Relaxed structures from a DFT study of one Pb atom on free-standing graphene with a six-atom hole (one ring) whose 6 rim atoms are replaced by N

They can include metastable forms and reference structures, such as a clean host or a free molecule. Learned potentials proposed many of the starting structures, and made any amorphous part.

A slab (C60N6Pb, net moment 1 μB), relaxed in r2SCAN+rVV10:
67
Lattice="14.7285 0 0 -7.3642 12.7552 0 0 0 14" pbc="T T F"
Pb 14.554 0.15 0.029
C 3.575 0.732 0.032
C 6.087 0.702 0.037
C 8.565 0.703 0.037
C 11.07 0.726 0.032
N 2.405 1.412 0.03
C 4.842 1.406 0.036
C 7.323 1.41 0.04
C 9.806 1.405 0.037
N 12.246 1.411 0.03
N -0.039 2.816 0.026
C 2.409 2.769 0.028
C 4.858 2.824 0.036
C 7.325 2.829 0.041
C 9.794 2.824 0.038
C 12.247 2.771 0.03
C -1.217 3.5 0.026
C 1.14 3.498 0.024
C 3.623 3.524 0.031
C 6.092 3.538 0.039
C 8.557 3.537 0.04
C 11.028 3.525 0.034
C -1.259 4.93 0.022
C 1.185 4.927 0.02
C 11.016 4.949 0.031
C 3.638 4.95 0.027
C 6.098 4.958 0.036
C 8.555 4.959 0.037
C -2.49 5.657 0.024
C -0.037 5.651 0.018
C 2.415 5.655 0.02
C 4.868 5.669 0.029
C 7.325 5.672 0.036
C 9.782 5.67 0.033
C -2.495 7.081 0.022
C -0.035 7.074 0.016
C 2.423 7.08 0.018
C 4.875 7.092 0.025
C 7.325 7.098 0.031
C 9.777 7.094 0.029
C -3.727 7.801 0.025
C -1.267 7.791 0.018
C 1.192 7.791 0.016
C 3.653 7.8 0.02
C 6.103 7.818 0.027
C 8.546 7.819 0.03
C -3.738 9.225 0.025
C -1.267 9.21 0.02
C 1.198 9.21 0.018
C 3.668 9.228 0.021
C 6.153 9.248 0.026
C 8.495 9.253 0.027
C -2.506 9.925 0.024
C -0.037 9.919 0.021
C 2.431 9.925 0.021
N 7.324 9.925 0.026
C -4.956 9.989 0.027
C 4.883 9.986 0.024
N -4.948 11.335 0.029
C -2.515 11.342 0.028
C -0.036 11.337 0.028
C 2.444 11.343 0.027
N 4.883 11.342 0.027
C -3.785 12.016 0.03
C -1.276 12.044 0.031
C 1.199 12.046 0.031
C 3.706 12.02 0.029

A slab (C60N6Pb, net moment 1 μB), relaxed in r2SCAN+rVV10:
67
Lattice="14.7285 0 0 -7.3642 12.7552 0 0 0 14" pbc="T T F"
Pb 14.553 0.1 7.001
C 3.615 0.736 6.998
C 6.127 0.705 6.995
C 8.604 0.705 6.995
C 11.107 0.728 6.997
N 2.447 1.414 6.999
C 4.882 1.409 6.996
C 7.362 1.413 6.994
C 9.844 1.407 6.996
N 12.284 1.411 6.999
N 0 2.819 7.002
C 2.449 2.769 6.999
C 4.897 2.827 6.996
C 7.364 2.831 6.995
C 9.833 2.826 6.997
C 12.287 2.772 7.001
C -1.177 3.501 7.002
C 1.177 3.499 7.002
C 3.663 3.526 6.998
C 6.132 3.54 6.996
C 8.597 3.54 6.997
C 11.068 3.526 7
C -1.22 4.932 7.005
C 1.224 4.929 7.003
C 3.678 4.952 7
C 6.137 4.96 6.998
C 8.594 4.962 7
C 11.055 4.951 7.003
C -2.451 5.658 7.005
C 0.002 5.653 7.005
C 2.453 5.657 7.002
C 4.906 5.67 7
C 7.364 5.675 7
C 9.822 5.672 7.003
C -2.455 7.083 7.006
C 0.004 7.077 7.005
C 2.462 7.082 7.003
C 4.914 7.094 7.001
C 7.365 7.1 7.002
C 9.817 7.097 7.004
C -3.687 7.803 7.005
C -1.227 7.792 7.005
C 1.231 7.793 7.004
C 3.692 7.802 7.002
C 6.141 7.82 7.001
C 8.585 7.822 7.003
C -3.698 9.227 7.004
C -1.227 9.212 7.003
C 1.237 9.213 7.002
C 3.708 9.23 7.001
C 6.19 9.25 7.002
C 8.534 9.257 7.003
C -2.467 9.927 7.002
C 0.002 9.921 7.001
C 2.469 9.927 7
N 7.362 9.929 7.002
C -4.917 9.99 7.003
C 4.922 9.986 7.001
N -4.909 11.337 7.001
C -2.476 11.344 6.999
C 0.002 11.339 6.998
C 2.482 11.345 6.998
N 4.923 11.345 6.999
C -3.746 12.018 6.999
C -1.238 12.046 6.997
C 1.238 12.048 6.996
C 3.743 12.023 6.998
